Relaxed structures from a DFT study of these cases:
- (cyclopentadienyl)tris(dimethylamido)hafnium adsorbed on W(110), with half a layer of O in threefold hollows (2×1)
- the reaction HfCp(NMe2)3 → Hf(C5H5)(NMe2)2* + NMe2* (HfCp(NMe2)3 = (cyclopentadienyl)tris(dimethylamido)hafnium) on W(110), with half a layer of O in threefold hollows (2×1)
- the reaction HfCp(NMe2)3 → C11H22HfN3* + H* (by C-H scission, on the surface's metal atoms; HfCp(NMe2)3 = (cyclopentadienyl)tris(dimethylamido)hafnium) on W(110), with half a layer of O in threefold hollows (2×1)

They can include metastable forms and reference structures, such as a clean host or a free molecule. Learned potentials proposed many of the starting structures, and made any amorphous part.

A slab (C11H23HfN3O8W64), relaxed in r2SCAN+rVV10 with the first 32 atoms held:
110
Lattice="10.9511 0 0 -3.6504 10.3248 0 0 0 30" pbc="T T F"
W 0.913 1.291 6
W 3.65 1.291 6
W 6.388 1.291 6
W 9.126 1.291 6
W 0 3.872 6
W 2.738 3.872 6
W 5.476 3.872 6
W 8.213 3.872 6
W -0.913 6.453 6
W 1.825 6.453 6
W 4.563 6.453 6
W 7.301 6.453 6
W -1.825 9.034 6
W 0.913 9.034 6
W 3.65 9.034 6
W 6.388 9.034 6
W 0 0 8.235
W 2.738 0 8.235
W 5.476 0 8.235
W 8.213 0 8.235
W -0.913 2.581 8.235
W 1.825 2.581 8.235
W 4.563 2.581 8.235
W 7.301 2.581 8.235
W -1.825 5.162 8.235
W 0.913 5.162 8.235
W 3.65 5.162 8.235
W 6.388 5.162 8.235
W -2.738 7.744 8.235
W 0 7.744 8.235
W 2.738 7.744 8.235
W 5.476 7.744 8.235
W 9.096 1.298 10.447
W 1.82 6.463 10.445
W 6.367 9.042 10.446
W 0.901 1.302 10.484
W 3.636 1.312 10.476
W 6.357 1.315 10.511
W -0.017 3.893 10.487
W 2.745 3.869 10.48
W 5.468 3.877 10.521
W 8.187 3.891 10.47
W -0.907 6.466 10.497
W 4.58 6.451 10.497
W 7.302 6.461 10.473
W -1.834 9.049 10.481
W 3.639 9.039 10.489
W 0.9 9.054 10.45
W 5.36 0.085 12.643
W 10.83 0.055 12.64
W 9.884 2.661 12.626
W 3.573 5.258 12.64
W 2.658 7.817 12.644
W 8.117 7.867 12.628
W 1.772 2.535 12.684
W 7.272 2.543 12.711
W 0.948 5.147 12.688
W 9.07 5.243 12.747
W 0.037 7.725 12.685
W 5.468 7.682 12.697
W -0.909 10.302 12.682
W 4.571 10.277 12.702
W 6.476 5.149 12.802
W 4.366 2.644 12.902
O 1.29 0.864 13.828
O 0.38 3.48 13.827
O -1.344 8.669 13.835
O 6.827 0.87 13.851
O -0.372 6.117 13.89
O 4.095 8.639 13.86
O 5.061 5.956 14.033
O 5.965 3.476 14.071
N 7.958 5.484 14.557
H 7.338 7.527 14.762
H 8.577 3.52 15.104
N 3.734 2.577 15.267
C 7.872 6.731 15.319
H 2.504 6.775 15.3
H 5.31 1.137 15.417
H 3.672 0.477 15.496
H 1.782 3.41 15.481
C 8.608 4.538 15.489
H 7.01 2.121 15.648
H -1.294 4.822 15.628
H -2.088 7.1 15.598
H 1.854 1.658 15.653
Hf 4.861 4.449 15.689
C 4.31 1.322 15.789
C 2.378 2.589 15.86
H 4.916 7.666 16.029
C 3.11 6.389 16.107
H 7.28 6.574 16.231
H 8.095 4.568 16.452
C 4.374 6.865 16.507
C 6.994 2.337 16.708
H 4.343 1.352 16.886
H 2.47 2.68 16.949
H 1.813 4.807 16.945
H 8.028 2.496 17.04
N 6.154 3.489 17.046
C 2.751 5.33 16.962
H 6.639 1.441 17.233
C 4.809 6.087 17.594
C 3.8 5.121 17.877
H 5.738 6.228 18.124
C 6.406 3.671 18.473
H 7.469 3.901 18.651
H 3.803 4.39 18.669
H 5.82 4.451 18.938
H 6.202 2.736 19.015

A slab (C11H23HfN3O8W64), relaxed in r2SCAN+rVV10 with the first 32 atoms held:
110
Lattice="10.9511 0 0 -3.6504 10.3248 0 0 0 30" pbc="T T F"
W 0.913 1.291 6
W 3.65 1.291 6
W 6.388 1.291 6
W 9.126 1.291 6
W 0 3.872 6
W 2.738 3.872 6
W 5.476 3.872 6
W 8.213 3.872 6
W -0.913 6.453 6
W 1.825 6.453 6
W 4.563 6.453 6
W 7.301 6.453 6
W -1.825 9.034 6
W 0.913 9.034 6
W 3.65 9.034 6
W 6.388 9.034 6
W 0 0 8.235
W 2.738 0 8.235
W 5.476 0 8.235
W 8.213 0 8.235
W -0.913 2.581 8.235
W 1.825 2.581 8.235
W 4.563 2.581 8.235
W 7.301 2.581 8.235
W -1.825 5.162 8.235
W 0.913 5.162 8.235
W 3.65 5.162 8.235
W 6.388 5.162 8.235
W -2.738 7.744 8.235
W 0 7.744 8.235
W 2.738 7.744 8.235
W 5.476 7.744 8.235
W 9.114 1.311 10.445
W 2.718 3.876 10.441
W 0.904 1.298 10.492
W 3.632 1.297 10.454
W 6.381 1.304 10.487
W -0.014 3.885 10.495
W 5.465 3.876 10.486
W 8.197 3.886 10.453
W -0.939 6.474 10.53
W 1.795 6.47 10.461
W 4.546 6.47 10.482
W 7.296 6.466 10.471
W -1.816 9.027 10.536
W 0.905 9.035 10.482
W 3.657 9.049 10.486
W 6.394 9.036 10.469
W 5.381 0.121 12.639
W 10.859 0.097 12.628
W 9.942 2.672 12.646
W 3.516 5.222 12.61
W 1.849 2.556 12.695
W 7.332 2.566 12.693
W 4.474 2.658 12.66
W 0.893 5.129 12.697
W 6.38 5.126 12.692
W 9.006 5.28 12.69
W 5.458 7.707 12.674
W 2.654 7.785 12.731
W -0.915 10.271 12.712
W 4.583 10.299 12.676
W 0.077 7.749 12.826
W 8.056 7.772 12.853
O 1.387 0.934 13.841
O 6.872 0.931 13.837
O 4.937 6.02 13.808
O 0.438 3.473 13.854
O 5.906 3.474 13.86
O 4.163 8.673 13.877
O -0.469 6.051 13.995
O -1.324 8.565 14.098
N 1.565 7.891 14.558
H 1.186 9.974 14.84
H 1.805 5.826 15.073
H 8.802 3.813 15.194
N 7.325 7.885 15.238
C 1.689 9.126 15.338
H 6.242 9.706 15.26
H -2.947 9.904 15.3
C 1.942 6.82 15.502
H 2.737 9.384 15.507
H 6.061 6.205 15.603
C 7.187 9.292 15.648
H -0.965 10.207 15.582
Hf -1.613 7.055 15.661
H 5.253 7.764 15.683
H 3.001 6.918 15.772
C 6.181 7.233 15.908
C 9.018 4.474 16.023
H 0.277 4.468 16.08
H 1.178 9.005 16.294
H 1.346 6.902 16.419
C -0.652 4.808 16.506
C -0.961 10.023 16.649
H 6.999 4.998 16.746
H 7.149 9.367 16.743
C 8.063 5.118 16.832
H 6.335 7.279 16.994
N -1.065 8.6 16.989
H 3.611 0.132 17.06
H 1.86 0.264 17.094
C -0.813 5.671 17.604
C 8.745 5.877 17.804
H -0.009 6.081 18.194
C -0.831 8.588 18.432
H 8.281 6.47 18.577
H 0.202 8.894 18.663
H -1.006 7.632 18.904
H -1.486 9.32 18.926

A slab (C11H23HfN3O8W64), relaxed in r2SCAN+rVV10 with the first 32 atoms held:
110
Lattice="10.9511 0 0 -3.6504 10.3248 0 0 0 30" pbc="T T F"
W 0.913 1.291 6
W 3.65 1.291 6
W 6.388 1.291 6
W 9.126 1.291 6
W 0 3.872 6
W 2.738 3.872 6
W 5.476 3.872 6
W 8.213 3.872 6
W -0.913 6.453 6
W 1.825 6.453 6
W 4.563 6.453 6
W 7.301 6.453 6
W -1.825 9.034 6
W 0.913 9.034 6
W 3.65 9.034 6
W 6.388 9.034 6
W 0 0 8.235
W 2.738 0 8.235
W 5.476 0 8.235
W 8.213 0 8.235
W -0.913 2.581 8.235
W 1.825 2.581 8.235
W 4.563 2.581 8.235
W 7.301 2.581 8.235
W -1.825 5.162 8.235
W 0.913 5.162 8.235
W 3.65 5.162 8.235
W 6.388 5.162 8.235
W -2.738 7.744 8.235
W 0 7.744 8.235
W 2.738 7.744 8.235
W 5.476 7.744 8.235
W 7.281 6.47 10.449
W 6.373 9.057 10.446
W 0.902 1.302 10.492
W 3.63 1.298 10.457
W 6.372 1.299 10.496
W 9.104 1.304 10.454
W -0.006 3.88 10.497
W 2.73 3.893 10.487
W 5.449 3.899 10.509
W 8.19 3.881 10.452
W 1.836 6.446 10.486
W -0.919 6.461 10.486
W 4.562 6.464 10.519
W -1.834 9.044 10.494
W 0.896 9.044 10.456
W 3.64 9.045 10.491
W 4.448 2.658 12.641
W 9.002 5.253 12.631
W 2.645 7.816 12.641
W 8.124 7.833 12.641
W 5.374 0.079 12.667
W 10.846 0.088 12.651
W 1.819 2.547 12.703
W 7.296 2.558 12.705
W 9.919 2.655 12.66
W 0.911 5.123 12.71
W 6.385 5.152 12.701
W 0.016 7.714 12.704
W 5.5 7.728 12.69
W -0.895 10.294 12.712
W 4.572 10.306 12.701
W 3.532 5.199 12.971
O -0.502 6.053 13.835
O 4.087 8.652 13.822
O 1.332 0.892 13.855
O 6.805 0.9 13.862
O 0.388 3.461 13.857
O 5.9 3.476 13.868
O -1.4 8.642 13.857
O 5.172 6.184 14.017
H 7.624 4.731 15.002
H 2.44 3.023 15.219
N 3.236 5.017 15.23
H 1.804 6.598 15.321
H 1.1 4.976 15.42
H 4.184 3.126 15.548
H 7.95 7.332 15.57
C 3.221 3.618 15.711
C 1.955 5.591 15.714
H 5.303 9.974 15.696
H 3.073 9.174 15.819
C 7.376 5.218 15.933
C 7.566 6.577 16.242
H 6.668 9 16.242
Hf 5.027 6.112 16.415
N 4.769 8.116 16.519
C 5.641 9.27 16.472
C 3.394 8.582 16.682
H 2.981 3.595 16.775
H 1.968 5.631 16.81
H 2.696 7.754 16.813
C 6.883 4.559 17.084
H 6.658 3.504 17.154
H 5.624 9.818 17.426
C 7.211 6.762 17.6
H 3.31 9.219 17.574
H 4.505 3.571 18.128
C 6.808 5.518 18.122
H 7.228 7.694 18.143
N 3.987 5.629 18.159
C 4.033 4.315 18.77
H 3.646 7.599 18.843
H 3.026 3.944 19.02
H 6.474 5.34 19.132
C 3.589 6.572 19.186
H 2.561 6.383 19.535
H 4.6 4.334 19.716
H 4.241 6.485 20.072

A slab (C11H23HfN3O8W64), relaxed in r2SCAN+rVV10 with the first 32 atoms held:
110
Lattice="10.9511 0 0 -3.6504 10.3248 0 0 0 30" pbc="T T F"
W 0.913 1.291 6
W 3.65 1.291 6
W 6.388 1.291 6
W 9.126 1.291 6
W 0 3.872 6
W 2.738 3.872 6
W 5.476 3.872 6
W 8.213 3.872 6
W -0.913 6.453 6
W 1.825 6.453 6
W 4.563 6.453 6
W 7.301 6.453 6
W -1.825 9.034 6
W 0.913 9.034 6
W 3.65 9.034 6
W 6.388 9.034 6
W 0 0 8.235
W 2.738 0 8.235
W 5.476 0 8.235
W 8.213 0 8.235
W -0.913 2.581 8.235
W 1.825 2.581 8.235
W 4.563 2.581 8.235
W 7.301 2.581 8.235
W -1.825 5.162 8.235
W 0.913 5.162 8.235
W 3.65 5.162 8.235
W 6.388 5.162 8.235
W -2.738 7.744 8.235
W 0 7.744 8.235
W 2.738 7.744 8.235
W 5.476 7.744 8.235
W 9.102 1.302 10.428
W 8.179 3.895 10.448
W 6.369 9.042 10.435
W 0.902 1.298 10.479
W 3.635 1.312 10.487
W 6.358 1.316 10.499
W -0.009 3.882 10.479
W 2.755 3.871 10.508
W 4.571 6.443 10.538
W -0.913 6.467 10.478
W 1.832 6.45 10.474
W 7.282 6.47 10.456
W -1.833 9.047 10.481
W 0.897 9.048 10.451
W 3.639 9.039 10.483
W 5.449 3.891 10.551
W 5.371 0.074 12.647
W 10.844 0.064 12.626
W 9.901 2.645 12.606
W 9.057 5.25 12.613
W 2.641 7.834 12.642
W 8.121 7.852 12.627
W 1.783 2.531 12.692
W 7.296 2.566 12.673
W 0.9 5.118 12.675
W 0.021 7.722 12.686
W 5.491 7.712 12.694
W -0.906 10.296 12.699
W 4.584 10.304 12.662
W 6.512 5.205 12.826
W 4.383 2.598 12.949
W 3.503 5.196 12.869
O 1.274 0.854 13.832
O 6.872 0.9 13.811
O 0.359 3.435 13.823
O -0.473 6.077 13.84
O -1.37 8.65 13.846
O 4.141 8.699 13.823
O 6 3.498 13.977
O 5.092 6.079 14.029
H 2.145 7.361 15
H -2.375 6.939 15.135
H 9.269 4.61 15.195
N 7.234 5.288 15.156
N 3.017 5.428 15.21
N 4.271 2.378 15.326
H 8.052 3.335 15.32
H 6.854 7.368 15.267
H 2.14 2.204 15.391
H 5.224 0.488 15.543
H 1.672 3.808 15.472
H 0.92 5.388 15.495
H 3.86 7.38 15.467
H 3.013 0.712 15.604
C 8.283 4.364 15.606
Hf 5.05 4.536 15.624
C 7.614 6.642 15.567
C 2.93 6.844 15.596
C 3.031 1.784 15.835
H 6.313 1.853 15.757
C 1.809 4.824 15.79
C 5.299 1.509 15.94
H 2.605 6.943 16.637
H 8.406 4.383 16.695
H 7.741 6.738 16.65
H 2.953 1.878 16.923
H 1.842 4.838 16.883
H 5.128 1.448 17.021
H 5.252 7.054 17.705
H 7.347 5.396 17.843
C 5.212 5.978 17.792
C 6.315 5.104 17.851
H 6.463 2.905 18.031
C 4.431 3.843 18.032
C 5.847 3.786 17.958
C 4.052 5.192 17.956
H 3.05 5.569 18.037
H 3.766 3.009 18.178

A slab (C11H23HfN3O8W64), relaxed in r2SCAN+rVV10 with the first 32 atoms held:
110
Lattice="10.9511 0 0 -3.6504 10.3248 0 0 0 30" pbc="T T F"
W 0.913 1.291 6
W 3.65 1.291 6
W 6.388 1.291 6
W 9.126 1.291 6
W 0 3.872 6
W 2.738 3.872 6
W 5.476 3.872 6
W 8.213 3.872 6
W -0.913 6.453 6
W 1.825 6.453 6
W 4.563 6.453 6
W 7.301 6.453 6
W -1.825 9.034 6
W 0.913 9.034 6
W 3.65 9.034 6
W 6.388 9.034 6
W 0 0 8.235
W 2.738 0 8.235
W 5.476 0 8.235
W 8.213 0 8.235
W -0.913 2.581 8.235
W 1.825 2.581 8.235
W 4.563 2.581 8.235
W 7.301 2.581 8.235
W -1.825 5.162 8.235
W 0.913 5.162 8.235
W 3.65 5.162 8.235
W 6.388 5.162 8.235
W -2.738 7.744 8.235
W 0 7.744 8.235
W 2.738 7.744 8.235
W 5.476 7.744 8.235
W 3.63 1.304 10.442
W 9.106 1.301 10.45
W 0.899 1.306 10.496
W 6.377 1.297 10.487
W -0.028 3.896 10.53
W 2.701 3.889 10.458
W 5.466 3.881 10.482
W 8.206 3.885 10.476
W -0.908 6.449 10.545
W 1.798 6.461 10.472
W 4.56 6.465 10.48
W 7.31 6.452 10.478
W -1.83 9.042 10.493
W 0.898 9.044 10.452
W 3.641 9.044 10.49
W 6.378 9.047 10.453
W 10.856 0.084 12.65
W 4.441 2.641 12.625
W 3.568 5.24 12.613
W 5.388 0.084 12.651
W 7.299 2.545 12.698
W 1.811 2.568 12.706
W 9.911 2.67 12.669
W 6.378 5.114 12.67
W 0.018 7.707 12.713
W 5.493 7.723 12.683
W 2.642 7.845 12.654
W 8.11 7.826 12.655
W -0.887 10.308 12.686
W 4.592 10.307 12.7
W 1.009 5.176 12.863
W 8.977 5.175 12.895
O 1.361 0.898 13.843
O 5.847 3.439 13.818
O 5.016 6.07 13.835
O -1.326 8.701 13.836
O 4.123 8.673 13.844
O 6.817 0.894 13.859
O 0.38 3.451 13.956
O -0.417 6.076 14.033
H 7.558 7.229 14.731
H 2.982 6.963 14.88
H 3.783 4.634 15.199
N 1.732 5.273 15.195
N 8.471 5.344 15.229
H 2.59 3.342 15.406
H 6.367 5.083 15.428
H 1.303 7.345 15.384
C 2.133 6.649 15.504
C 8.264 6.779 15.481
H -1.768 7.352 15.484
H 9.052 1.805 15.568
H 7.313 3.605 15.632
C 2.812 4.383 15.644
H 0.769 1.646 15.661
C 7.3 4.674 15.819
Hf -0.382 4.647 15.863
C 9.694 2.279 16.3
C 0.146 2.171 16.365
H 7.738 6.944 16.424
H 2.507 6.755 16.524
H 2.951 4.461 16.731
H 7.282 4.848 16.901
C 9.27 3.032 17.432
N -0.186 6.047 17.4
C 0.59 2.893 17.494
H 8.252 3.24 17.712
H 1.614 2.999 17.817
H 8.683 5.964 17.794
H 1.835 5.644 17.877
C -0.546 3.388 18.17
C -1.357 6.419 18.177
H -1.511 7.507 18.199
C 0.97 6.179 18.263
H 1.261 7.228 18.418
H -0.541 3.968 19.078
H -1.262 6.084 19.221
H 0.764 5.757 19.26

A slab (C11H23HfN3O8W64), relaxed in r2SCAN+rVV10 with the first 32 atoms held:
110
Lattice="10.9511 0 0 -3.6504 10.3248 0 0 0 30" pbc="T T F"
W 0.913 1.291 6
W 3.65 1.291 6
W 6.388 1.291 6
W 9.126 1.291 6
W 0 3.872 6
W 2.738 3.872 6
W 5.475 3.872 6
W 8.213 3.872 6
W -0.913 6.453 6
W 1.825 6.453 6
W 4.563 6.453 6
W 7.301 6.453 6
W -1.825 9.034 6
W 0.913 9.034 6
W 3.65 9.034 6
W 6.388 9.034 6
W 0 0 8.235
W 2.738 0 8.235
W 5.476 0 8.235
W 8.213 0 8.235
W -0.913 2.581 8.235
W 1.825 2.581 8.235
W 4.563 2.581 8.235
W 7.301 2.581 8.235
W -1.825 5.162 8.235
W 0.913 5.162 8.235
W 3.65 5.162 8.235
W 6.388 5.162 8.235
W -2.738 7.744 8.235
W 0 7.744 8.235
W 2.738 7.744 8.235
W 5.475 7.744 8.235
W 1.813 6.473 10.446
W 6.368 9.039 10.441
W 0.896 1.307 10.483
W 3.646 1.303 10.472
W 6.362 1.311 10.531
W 9.096 1.307 10.462
W 0.007 3.886 10.486
W 2.744 3.874 10.47
W 5.485 3.865 10.536
W 8.206 3.872 10.482
W -0.92 6.466 10.487
W 4.555 6.46 10.493
W 7.282 6.46 10.455
W -1.836 9.039 10.486
W 0.896 9.048 10.454
W 3.637 9.048 10.496
W 10.817 0.059 12.611
W 3.558 5.26 12.628
W 9.032 5.284 12.639
W 2.642 7.835 12.646
W 5.356 0.118 12.691
W 1.808 2.545 12.674
W 9.956 2.622 12.732
W 0.933 5.137 12.676
W 6.386 5.109 12.712
W 0.031 7.729 12.694
W 5.499 7.718 12.696
W 8.124 7.821 12.66
W -0.92 10.288 12.692
W 4.544 10.292 12.697
W 7.378 2.587 12.826
W 4.405 2.609 12.854
O 1.287 0.858 13.808
O -0.429 6.094 13.837
O 5.038 6.096 13.841
O 0.514 3.511 13.877
O -1.394 8.637 13.86
O 4.088 8.636 13.855
O 6.832 0.889 13.996
O 5.977 3.403 14.098
N 8.866 2.731 14.559
H 8.487 4.814 14.839
H 9.107 0.667 15.075
N 3.675 2.72 15.238
H 1.525 8.979 15.193
C 8.99 3.965 15.338
H 2.589 4.538 15.26
H 4.35 4.741 15.299
C 9.246 1.66 15.502
H -0.914 4.223 15.507
H 2.415 1.037 15.603
C 3.534 4.127 15.648
H 6.338 5.044 15.578
Hf 5.69 1.894 15.662
H 1.605 2.595 15.685
H 10.305 1.759 15.77
C 2.534 2.065 15.909
C 1.734 9.639 16.025
H 3.943 9.643 16.094
H 8.478 3.845 16.293
H 8.652 1.743 16.421
C 3.01 9.979 16.515
C 6.337 4.864 16.646
H 3.497 4.202 16.743
H -0.292 10.151 16.737
C 0.771 10.277 16.829
H 2.689 2.11 16.994
N 6.231 3.442 16.989
H 7.256 5.298 17.061
H 5.506 5.431 17.085
C 6.489 0.516 17.613
C 5.093 0.715 17.805
H 7.288 0.93 18.206
C 6.452 3.435 18.435
H 4.623 1.304 18.577
H 7.48 3.75 18.674
H 6.281 2.478 18.907
H 5.787 4.162 18.921
